Relaxed structures: C2/m NbAs2(001) on C2/c Ta2O5(100)

5 cells of NbAs2(001) on 3 of Ta2O5(100), with [110] along [010]; the film is strained by +4.3% and −3.8% in the plane and −0.1% along its normal. The learned potential PET-MAD placed the film on the substrate, for up to three pairs of terminations. DFT then relaxed up to 6 Å on each side of the interface, with the rest of the substrate held and the rest of the film rigid, and the same atoms of each slab alone.

The interface (40 As, 20 Nb, 90 O and 36 Ta atoms), relaxed in r2SCAN+rVV10:
186
Lattice="4.8378 0 0 0 16.5326 0 0 0 44.8" pbc="T T F"
O 4.69 2.388 6.838
O 0.137 5.141 6.839
O 4.69 7.898 6.838
O 0.137 10.652 6.839
O 4.69 13.409 6.838
O 0.137 16.163 6.839
Ta 3.755 0.892 7.645
Ta 1.074 3.646 7.646
Ta 3.755 6.403 7.645
Ta 1.074 9.157 7.646
Ta 3.755 11.914 7.645
Ta 1.074 14.668 7.646
O 2.269 2.119 7.652
O 2.556 4.876 7.651
O 2.269 7.63 7.652
O 2.556 10.387 7.651
O 2.269 13.141 7.652
O 2.556 15.898 7.651
O 4.342 0.986 9.44
O 0.492 3.737 9.443
O 4.342 6.497 9.44
O 0.492 9.248 9.443
O 4.342 12.008 9.44
O 0.492 14.759 9.443
O 2.139 0.108 10.78
O 2.699 2.864 10.78
O 2.139 5.619 10.78
O 2.699 8.375 10.78
O 2.139 11.13 10.78
O 2.699 13.886 10.78
Ta 3.644 1.339 11.174
Ta 1.195 4.095 11.174
Ta 3.644 6.85 11.174
Ta 1.195 9.606 11.174
Ta 3.644 12.361 11.174
Ta 1.195 15.117 11.174
O 0.348 2.291 11.989
O 4.49 5.046 11.989
O 0.348 7.802 11.989
O 4.49 10.557 11.989
O 0.348 13.312 11.989
O 4.49 16.068 11.989
O 2.767 1.221 13.093
O 2.071 3.976 13.093
O 2.767 6.731 13.093
O 2.071 9.487 13.093
O 2.767 12.242 13.093
O 2.071 14.998 13.093
Ta 1.231 2.188 13.91
Ta 3.607 4.943 13.91
Ta 1.231 7.699 13.91
Ta 3.607 10.454 13.91
Ta 1.231 13.21 13.91
Ta 3.607 15.965 13.91
O 0.273 0.659 14.295
O 4.565 3.414 14.295
O 0.273 6.17 14.295
O 4.565 8.925 14.295
O 0.273 11.681 14.295
O 4.565 14.436 14.295
O 1.959 2.548 15.64
O 2.879 5.304 15.64
O 1.959 8.059 15.64
O 2.879 10.815 15.64
O 1.959 13.57 15.64
O 2.879 16.325 15.64
O 4.565 1.682 16.986
O 0.273 4.437 16.986
O 4.565 7.193 16.986
O 0.273 9.948 16.986
O 4.565 12.704 16.986
O 0.273 15.459 16.986
Ta 3.607 0.153 17.371
Ta 1.231 2.908 17.371
Ta 3.607 5.664 17.371
Ta 1.231 8.419 17.371
Ta 3.607 11.175 17.371
Ta 1.231 13.93 17.371
O 2.071 1.12 18.188
O 2.767 3.876 18.188
O 2.071 6.631 18.188
O 2.767 9.387 18.188
O 2.071 12.142 18.188
O 2.767 14.897 18.188
O 4.491 0.054 19.297
O 0.342 2.81 19.286
O 4.48 5.543 19.283
O 0.34 8.314 19.28
O 4.492 11.088 19.299
O 0.363 13.827 19.315
Ta 1.2 1.016 20.079
Ta 3.648 3.779 20.121
Ta 1.172 6.52 20.093
Ta 3.628 9.278 20.076
Ta 3.659 14.781 20.112
Ta 1.177 12.037 20.169
O 2.678 2.255 20.512
O 2.143 4.999 20.51
O 2.671 7.761 20.509
O 2.149 10.504 20.487
O 2.713 13.259 20.508
O 2.147 16.036 20.538
O 0.404 1.44 21.795
O 0.361 6.849 21.772
O 4.399 9.742 21.773
O 4.369 4.064 21.885
O 4.356 15.086 21.858
O 0.648 12.327 21.957
O 2.665 5.979 23.181
O 2.239 8.754 23.154
O 2.492 0.535 23.377
Ta 1.272 7.222 23.433
Ta 1.025 1.76 23.526
O 2.061 3.329 23.509
Ta 3.793 9.866 23.544
Ta 3.652 4.46 23.598
Ta 3.546 15.527 23.556
Ta 1.042 12.698 23.846
O 2.684 11.391 23.855
O 2.045 14.335 23.871
O 0.07 0.149 24.319
O 4.641 8.228 24.277
O 0.4 10.791 24.388
O 4.351 13.696 24.371
O 4.428 2.721 24.5
O 0.153 5.568 24.512
Nb 1.842 11 25.994
Nb 3.006 14.039 26.05
Nb 4.019 0.699 26.155
Nb 0.075 4.095 26.193
Nb 0.537 7.389 26.169
As 2.966 8.578 26.474
As 1.543 1.782 26.642
As 2.397 5.155 26.576
As 4.252 11.798 26.826
As 0.546 15.014 26.822
As 0.757 9.328 28.029
As 1.859 12.62 28.143
As 2.908 15.853 28.143
As 3.879 2.609 28.161
As 4.811 5.923 28.252
Nb 0.438 0.347 28.749
Nb 1.398 3.667 28.695
Nb 2.342 6.994 28.668
Nb 3.144 10.301 28.709
Nb 4.242 13.6 28.783
As 1.663 1.786 30.625
As 2.612 5.107 30.607
As 3.556 8.396 30.583
As 4.527 11.65 30.613
As 0.69 14.993 30.643
As 3.881 0.828 31.001
As 0.01 4.135 31.001
As 0.978 7.441 31.001
As 1.945 10.748 31.001
As 2.913 14.054 31.001
Nb 0.305 2.241 32.872
Nb 1.272 5.547 32.872
Nb 2.24 8.854 32.872
Nb 3.208 12.16 32.872
Nb 4.175 15.467 32.872
As 2.69 3.253 33.422
As 3.658 6.56 33.422
As 4.625 9.867 33.422
As 0.755 13.173 33.422
As 1.722 16.48 33.422
As 4.22 0.735 34.988
As 0.35 4.042 34.988
As 1.317 7.348 34.988
As 2.285 10.655 34.988
As 3.252 13.961 34.988
Nb 1.763 1.747 35.492
Nb 2.731 5.053 35.492
Nb 3.699 8.36 35.492
Nb 4.666 11.666 35.492
Nb 0.796 14.973 35.492
As 2.991 3.171 37.52
As 3.958 6.478 37.52
As 0.088 9.784 37.52
As 1.056 13.091 37.52
As 2.023 16.398 37.52
As 0.888 2.017 37.97
As 1.855 5.324 37.97
As 2.823 8.63 37.97
As 3.791 11.937 37.97
As 4.758 15.243 37.97

The strained slab of C2/m NbAs2(001) alone (40 As and 20 Nb atoms), relaxed in r2SCAN+rVV10:
60
Lattice="4.8378 0 0 0 16.5326 0 0 0 25.6" pbc="T T F"
As 0.564 2.078 6.969
As 1.531 5.384 6.969
As 2.499 8.691 6.969
As 3.466 11.997 6.969
As 4.434 15.304 6.969
Nb 2.923 1.045 7.311
Nb 3.891 4.352 7.311
Nb 0.021 7.658 7.311
Nb 0.988 10.965 7.311
Nb 1.956 14.271 7.311
As 3.739 2.584 9.169
As 4.706 5.891 9.169
As 0.836 9.198 9.169
As 1.804 12.504 9.169
As 2.771 15.811 9.169
Nb 0.389 0.28 9.345
Nb 1.356 3.586 9.345
Nb 2.324 6.893 9.345
Nb 3.292 10.2 9.345
Nb 4.259 13.506 9.345
As 1.593 1.705 11.253
As 2.56 5.011 11.253
As 3.528 8.318 11.253
As 4.496 11.624 11.253
As 0.625 14.931 11.253
As 3.868 0.775 11.669
As 4.835 4.081 11.669
As 0.965 7.388 11.669
As 1.933 10.694 11.669
As 2.9 14.001 11.669
Nb 0.292 2.187 13.54
Nb 1.26 5.493 13.54
Nb 2.227 8.8 13.54
Nb 3.195 12.107 13.54
Nb 4.162 15.413 13.54
As 2.677 3.2 14.09
As 3.645 6.506 14.09
As 4.612 9.813 14.09
As 0.742 13.119 14.09
As 1.71 16.426 14.09
As 4.207 0.682 15.655
As 0.337 3.988 15.655
As 1.305 7.295 15.655
As 2.272 10.601 15.655
As 3.24 13.908 15.655
Nb 1.751 1.693 16.16
Nb 2.718 5 16.16
Nb 3.686 8.306 16.16
Nb 4.653 11.613 16.16
Nb 0.783 14.919 16.16
As 2.978 3.118 18.188
As 3.946 6.424 18.188
As 0.076 9.731 18.188
As 1.043 13.037 18.188
As 2.011 16.344 18.188
As 0.875 1.964 18.637
As 1.843 5.27 18.637
As 2.81 8.577 18.637
As 3.778 11.883 18.637
As 4.745 15.19 18.637

The interface (40 As, 20 Nb, 90 O and 36 Ta atoms), relaxed in r2SCAN+rVV10:
186
Lattice="4.8378 0 0 0 16.5326 0 0 0 46.08" pbc="T T F"
O 4.69 2.388 7.053
O 0.137 5.141 7.054
O 4.69 7.898 7.053
O 0.137 10.652 7.054
O 4.69 13.409 7.053
O 0.137 16.163 7.054
Ta 3.755 0.892 7.86
O 2.269 2.119 7.867
Ta 1.074 3.646 7.861
O 2.556 4.876 7.866
Ta 3.755 6.403 7.86
O 2.269 7.63 7.867
Ta 1.074 9.157 7.861
O 2.556 10.387 7.866
Ta 3.755 11.914 7.86
O 2.269 13.141 7.867
Ta 1.074 14.668 7.861
O 2.556 15.898 7.866
O 4.342 0.986 9.655
O 0.492 3.737 9.658
O 4.342 6.497 9.655
O 0.492 9.248 9.658
O 4.342 12.008 9.655
O 0.492 14.759 9.658
O 2.139 0.108 10.995
O 2.699 2.864 10.994
O 2.139 5.619 10.995
O 2.699 8.375 10.994
O 2.139 11.13 10.995
O 2.699 13.886 10.994
Ta 3.644 1.339 11.389
Ta 1.195 4.095 11.389
Ta 3.644 6.85 11.389
Ta 1.195 9.606 11.389
Ta 3.644 12.361 11.389
Ta 1.195 15.117 11.389
O 0.348 2.291 12.203
O 4.49 5.046 12.203
O 0.348 7.802 12.203
O 4.49 10.557 12.203
O 0.348 13.312 12.203
O 4.49 16.068 12.203
O 2.767 1.221 13.308
O 2.071 3.976 13.308
O 2.767 6.731 13.308
O 2.071 9.487 13.308
O 2.767 12.242 13.308
O 2.071 14.998 13.308
Ta 1.231 2.188 14.125
Ta 3.607 4.943 14.125
Ta 1.231 7.699 14.125
Ta 3.607 10.454 14.125
Ta 1.231 13.21 14.125
Ta 3.607 15.965 14.125
O 0.273 0.659 14.51
O 4.565 3.414 14.51
O 0.273 6.17 14.51
O 4.565 8.925 14.51
O 0.273 11.681 14.51
O 4.565 14.436 14.51
O 1.959 2.548 15.855
O 2.879 5.304 15.855
O 1.959 8.059 15.855
O 2.879 10.815 15.855
O 1.959 13.57 15.855
O 2.879 16.325 15.855
O 4.565 1.682 17.201
O 0.273 4.437 17.201
O 4.565 7.193 17.201
O 0.273 9.948 17.201
O 4.565 12.704 17.201
O 0.273 15.459 17.201
Ta 3.607 0.153 17.586
Ta 1.231 2.908 17.586
Ta 3.607 5.664 17.586
Ta 1.231 8.419 17.586
Ta 3.607 11.175 17.586
Ta 1.231 13.93 17.586
O 2.071 1.12 18.403
O 2.767 3.876 18.403
O 2.071 6.631 18.403
O 2.767 9.387 18.403
O 2.071 12.142 18.403
O 2.767 14.897 18.403
O 4.489 0.049 19.509
O 0.341 2.8 19.5
O 4.489 5.56 19.508
O 0.345 8.319 19.519
O 4.485 11.075 19.51
O 0.344 13.838 19.509
Ta 1.195 1.017 20.308
Ta 3.629 3.78 20.298
Ta 3.648 9.274 20.344
Ta 1.192 12.031 20.304
Ta 3.654 14.795 20.341
Ta 1.174 6.535 20.363
O 2.679 2.247 20.716
O 2.145 5 20.718
O 2.69 7.753 20.718
O 2.133 10.511 20.711
O 2.688 13.277 20.717
O 2.147 16.026 20.716
O 0.421 1.329 22.037
O 4.403 4.107 22.012
O 0.424 12.403 22.02
O 0.477 6.871 22.078
O 4.323 9.611 22.083
O 4.356 15.151 22.097
O 2.541 5.745 23.547
O 2.163 3.051 23.558
O 2.622 11.365 23.575
O 2.211 14.095 23.617
O 2.56 0.312 23.692
Ta 3.711 4.261 23.749
O 2.188 8.568 23.715
Ta 1.055 1.578 23.78
Ta 1.124 12.424 23.767
Ta 3.612 15.287 23.838
Ta 1.093 6.972 23.925
Ta 3.713 9.702 23.895
O 4.548 2.667 24.56
O 0.104 5.416 24.583
O 4.625 8.215 24.647
O 0.192 10.99 24.573
O 4.646 13.774 24.747
O 0.192 0.016 24.799
As 1.049 13.745 26.297
As 3.921 16.419 26.412
As 2.181 6.692 26.465
As 2.483 10.264 26.498
As 2.443 3.116 26.723
Nb 4.404 1.913 28.117
Nb 3.383 5.176 28.153
Nb 2.554 8.367 28.217
Nb 1.514 11.864 28.195
Nb 0.559 15.176 28.229
As 0.937 4.163 28.604
As 3.961 10.764 28.55
As 2.957 14.135 28.715
As 1.982 0.891 28.752
As 0.07 7.462 28.825
As 4.386 0.109 30.233
As 3.413 3.342 30.203
As 1.468 9.977 30.196
As 0.493 13.345 30.239
As 2.485 6.621 30.281
Nb 2.858 12.294 30.73
Nb 0.949 2.348 30.786
Nb 0.014 5.652 30.819
Nb 3.843 8.956 30.807
Nb 1.935 15.597 30.818
As 2.22 0.944 32.669
As 1.252 4.251 32.669
As 0.285 7.557 32.669
As 4.155 10.864 32.669
As 3.188 14.17 32.669
As 4.431 1.907 33.059
As 3.463 5.213 33.059
As 2.496 8.52 33.059
As 1.528 11.826 33.059
As 0.561 15.133 33.059
Nb 0.867 0.48 34.924
Nb 4.737 3.786 34.924
Nb 3.77 7.093 34.924
Nb 2.802 10.399 34.924
Nb 1.835 13.706 34.924
As 2.281 2.773 35.497
As 1.314 6.079 35.497
As 0.346 9.386 35.497
As 4.216 12.693 35.497
As 3.249 15.999 35.497
As 4.769 1.993 37.067
As 3.802 5.3 37.067
As 2.834 8.607 37.067
As 1.866 11.913 37.067
As 0.899 15.22 37.067
Nb 2.325 0.937 37.587
Nb 1.357 4.244 37.587
Nb 0.389 7.55 37.587
Nb 4.26 10.857 37.587
Nb 3.292 14.163 37.587
As 3.262 2.958 39.002
As 2.295 6.264 39.002
As 1.327 9.571 39.002
As 0.36 12.877 39.002
As 4.23 16.184 39.002

The strained slab of C2/m NbAs2(001) alone (40 As and 20 Nb atoms), relaxed in r2SCAN+rVV10:
60
Lattice="4.8378 0 0 0 16.5326 0 0 0 25.92" pbc="T T F"
As 2.061 6.627 6.726
As 0.148 13.282 6.683
As 4.662 3.664 6.901
As 2.786 10.418 6.865
As 3.248 16.522 7.06
Nb 3.371 5.349 8.366
Nb 2.423 8.427 8.42
Nb 1.419 11.977 8.362
Nb 0.352 15.076 8.426
Nb 4.231 1.828 8.576
As 1.75 0.752 8.95
As 1.026 4.251 9.048
As 4.793 7.527 9.097
As 3.919 10.89 9.078
As 2.788 14.133 9.105
As 3.358 3.379 10.54
As 2.373 6.666 10.547
As 1.387 9.978 10.47
As 0.372 13.325 10.515
As 4.303 0.011 10.611
Nb 0.904 2.365 11.106
Nb 4.727 5.672 11.091
Nb 3.748 8.969 11.098
Nb 2.748 12.279 11.093
Nb 1.815 15.557 11.131
As 2.127 0.942 12.975
As 1.159 4.249 12.975
As 0.191 7.555 12.975
As 4.062 10.862 12.975
As 3.094 14.168 12.975
As 4.337 1.905 13.365
As 3.37 5.211 13.365
As 2.402 8.518 13.365
As 1.435 11.824 13.365
As 0.467 15.131 13.365
Nb 0.774 0.478 15.229
Nb 4.644 3.784 15.229
Nb 3.676 7.091 15.229
Nb 2.709 10.397 15.229
Nb 1.741 13.704 15.229
As 2.188 2.771 15.803
As 1.22 6.077 15.803
As 0.253 9.384 15.803
As 4.123 12.691 15.803
As 3.155 15.997 15.803
As 4.676 1.991 17.372
As 3.708 5.298 17.372
As 2.741 8.604 17.372
As 1.773 11.911 17.372
As 0.805 15.217 17.372
Nb 2.231 0.935 17.893
Nb 1.264 4.242 17.893
Nb 0.296 7.548 17.893
Nb 4.166 10.855 17.893
Nb 3.199 14.161 17.893
As 3.169 2.956 19.308
As 2.201 6.262 19.308
As 1.234 9.569 19.308
As 0.266 12.876 19.308
As 4.136 16.182 19.308

The interface (40 As, 20 Nb, 90 O and 36 Ta atoms), relaxed in r2SCAN+rVV10:
186
Lattice="4.8378 0 0 0 16.5326 0 0 0 46.08" pbc="T T F"
O 4.69 2.388 7.025
O 0.137 5.141 7.027
O 4.69 7.898 7.025
O 0.137 10.652 7.027
O 4.69 13.409 7.025
O 0.137 16.163 7.027
Ta 3.755 0.892 7.833
O 2.269 2.119 7.84
Ta 1.074 3.646 7.834
O 2.556 4.876 7.839
Ta 3.755 6.403 7.833
O 2.269 7.63 7.84
Ta 1.074 9.157 7.834
O 2.556 10.387 7.839
Ta 3.755 11.914 7.833
O 2.269 13.141 7.84
Ta 1.074 14.668 7.834
O 2.556 15.898 7.839
O 4.342 0.986 9.627
O 0.492 3.737 9.63
O 4.342 6.497 9.627
O 0.492 9.248 9.63
O 4.342 12.008 9.627
O 0.492 14.759 9.63
O 2.139 0.108 10.967
O 2.699 2.864 10.967
O 2.139 5.619 10.967
O 2.699 8.375 10.967
O 2.139 11.13 10.967
O 2.699 13.886 10.967
Ta 3.644 1.339 11.361
Ta 1.195 4.095 11.362
Ta 3.644 6.85 11.361
Ta 1.195 9.606 11.362
Ta 3.644 12.361 11.361
Ta 1.195 15.117 11.362
O 0.348 2.291 12.176
O 4.49 5.046 12.176
O 0.348 7.802 12.176
O 4.49 10.557 12.176
O 0.348 13.312 12.176
O 4.49 16.068 12.176
O 2.767 1.221 13.28
O 2.071 3.976 13.28
O 2.767 6.731 13.28
O 2.071 9.487 13.28
O 2.767 12.242 13.28
O 2.071 14.998 13.28
Ta 1.231 2.188 14.097
Ta 3.607 4.943 14.097
Ta 1.231 7.699 14.097
Ta 3.607 10.454 14.097
Ta 1.231 13.21 14.097
Ta 3.607 15.965 14.097
O 0.273 0.659 14.483
O 4.565 3.414 14.483
O 0.273 6.17 14.483
O 4.565 8.925 14.483
O 0.273 11.681 14.483
O 4.565 14.436 14.483
O 1.959 2.548 15.828
O 2.879 5.304 15.828
O 1.959 8.059 15.828
O 2.879 10.815 15.828
O 1.959 13.57 15.828
O 2.879 16.325 15.828
O 4.565 1.682 17.173
O 0.273 4.437 17.173
O 4.565 7.193 17.173
O 0.273 9.948 17.173
O 4.565 12.704 17.173
O 0.273 15.459 17.173
Ta 3.607 0.153 17.559
Ta 1.231 2.908 17.559
Ta 3.607 5.664 17.559
Ta 1.231 8.419 17.559
Ta 3.607 11.175 17.559
Ta 1.231 13.93 17.559
O 2.071 1.12 18.376
O 2.767 3.876 18.376
O 2.071 6.631 18.376
O 2.767 9.387 18.376
O 2.071 12.142 18.376
O 2.767 14.897 18.376
O 4.49 0.056 19.486
O 0.352 2.808 19.49
O 4.488 5.562 19.483
O 0.35 8.318 19.48
O 4.488 11.073 19.477
O 0.349 13.83 19.478
Ta 1.187 1.018 20.319
Ta 3.647 3.768 20.304
Ta 1.193 6.521 20.294
Ta 3.645 9.276 20.291
Ta 1.196 12.033 20.285
Ta 3.642 14.793 20.289
O 2.702 2.237 20.686
O 2.139 4.993 20.686
O 2.696 7.749 20.685
O 2.14 10.504 20.682
O 2.698 13.261 20.683
O 2.138 16.017 20.686
O 4.344 4.101 22.044
O 0.479 6.862 22.024
O 4.355 9.626 22.018
O 0.484 12.38 22.013
O 4.351 15.141 22.02
O 0.521 1.355 22.066
O 2.583 5.749 23.748
O 2.572 0.226 23.806
O 2.238 3.009 23.802
Ta 3.753 4.219 23.837
Ta 1.086 6.964 23.809
O 2.276 8.49 23.752
Ta 3.76 9.721 23.807
O 2.611 11.267 23.777
Ta 1.087 12.472 23.796
O 2.255 14.009 23.785
Ta 3.753 15.23 23.806
Ta 1.086 1.466 23.879
O 4.627 2.673 24.637
O 0.174 5.441 24.628
O 4.69 8.196 24.592
O 0.219 10.918 24.579
O 4.659 13.675 24.583
O 0.159 16.437 24.612
As 1.478 1.734 27.316
As 2.47 5.056 27.328
As 3.359 8.432 27.354
As 4.304 11.733 27.4
As 0.489 15.001 27.41
As 1.283 7.203 27.842
As 4.18 0.617 27.916
As 0.354 3.899 27.866
As 2.192 10.556 27.919
As 3.188 13.868 27.94
Nb 0.665 2.018 29.817
Nb 1.634 5.319 29.807
Nb 2.566 8.634 29.828
Nb 3.513 11.949 29.864
Nb 4.494 15.258 29.864
As 3.051 3.024 30.402
As 4.013 6.331 30.396
As 0.117 9.642 30.4
As 1.077 12.956 30.404
As 2.057 16.262 30.403
As 4.47 0.555 31.893
As 0.605 3.851 31.871
As 1.569 7.146 31.88
As 2.529 10.448 31.904
As 3.496 13.766 31.914
Nb 2.009 1.562 32.466
Nb 2.977 4.868 32.466
Nb 3.945 8.175 32.466
Nb 0.074 11.481 32.466
Nb 1.042 14.788 32.466
As 3.27 2.975 34.339
As 4.238 6.281 34.339
As 0.368 9.588 34.339
As 1.335 12.894 34.339
As 2.303 16.201 34.339
As 0.71 2.058 34.748
As 1.677 5.365 34.748
As 2.645 8.671 34.748
As 3.612 11.978 34.748
As 4.58 15.284 34.748
Nb 0.954 0.164 36.671
Nb 1.922 3.47 36.671
Nb 2.889 6.777 36.671
Nb 3.857 10.084 36.671
Nb 4.824 13.39 36.671
As 3.4 1.159 36.832
As 4.367 4.465 36.832
As 0.497 7.772 36.832
As 1.464 11.078 36.832
As 2.432 14.385 36.832
Nb 4.12 2.756 38.711
Nb 0.25 6.063 38.711
Nb 1.217 9.369 38.711
Nb 2.185 12.676 38.711
Nb 3.152 15.982 38.711
As 1.646 1.735 39.04
As 2.614 5.042 39.04
As 3.581 8.348 39.04
As 4.549 11.655 39.04
As 0.678 14.961 39.04

The strained slab of C2/m NbAs2(001) alone (40 As and 20 Nb atoms), relaxed in r2SCAN+rVV10:
60
Lattice="4.8378 0 0 0 16.5326 0 0 0 25.6" pbc="T T F"
As 1.467 1.742 6.945
As 2.435 5.048 6.945
As 3.403 8.355 6.945
As 4.37 11.662 6.945
As 0.5 14.968 6.945
As 4.197 0.575 7.498
As 0.327 3.882 7.498
As 1.295 7.189 7.498
As 2.262 10.495 7.498
As 3.229 13.801 7.498
Nb 0.669 1.979 9.428
Nb 1.637 5.286 9.427
Nb 2.604 8.592 9.428
Nb 3.572 11.899 9.428
Nb 4.539 15.205 9.428
As 3.058 2.985 9.993
As 4.026 6.292 9.993
As 0.156 9.598 9.993
As 1.123 12.905 9.993
As 2.091 16.212 9.993
As 4.507 0.498 11.487
As 0.636 3.804 11.487
As 1.604 7.111 11.487
As 2.571 10.417 11.487
As 3.539 13.724 11.487
Nb 2.044 1.518 12.059
Nb 3.011 4.824 12.059
Nb 3.979 8.131 12.059
Nb 0.108 11.437 12.059
Nb 1.076 14.744 12.059
As 3.305 2.931 13.932
As 4.272 6.237 13.932
As 0.402 9.544 13.932
As 1.37 12.85 13.932
As 2.337 16.157 13.932
As 0.744 2.014 14.342
As 1.711 5.321 14.342
As 2.679 8.627 14.342
As 3.647 11.934 14.342
As 4.614 15.24 14.342
Nb 0.988 0.12 16.264
Nb 1.956 3.426 16.264
Nb 2.923 6.733 16.264
Nb 3.891 10.039 16.264
Nb 0.021 13.346 16.264
As 3.434 1.115 16.425
As 4.401 4.421 16.425
As 0.531 7.728 16.425
As 1.499 11.034 16.425
As 2.466 14.341 16.425
Nb 4.154 2.712 18.304
Nb 0.284 6.019 18.304
Nb 1.252 9.325 18.304
Nb 2.219 12.632 18.304
Nb 3.187 15.938 18.304
As 1.68 1.691 18.633
As 2.648 4.998 18.633
As 3.615 8.304 18.633
As 4.583 11.611 18.633
As 0.713 14.917 18.633
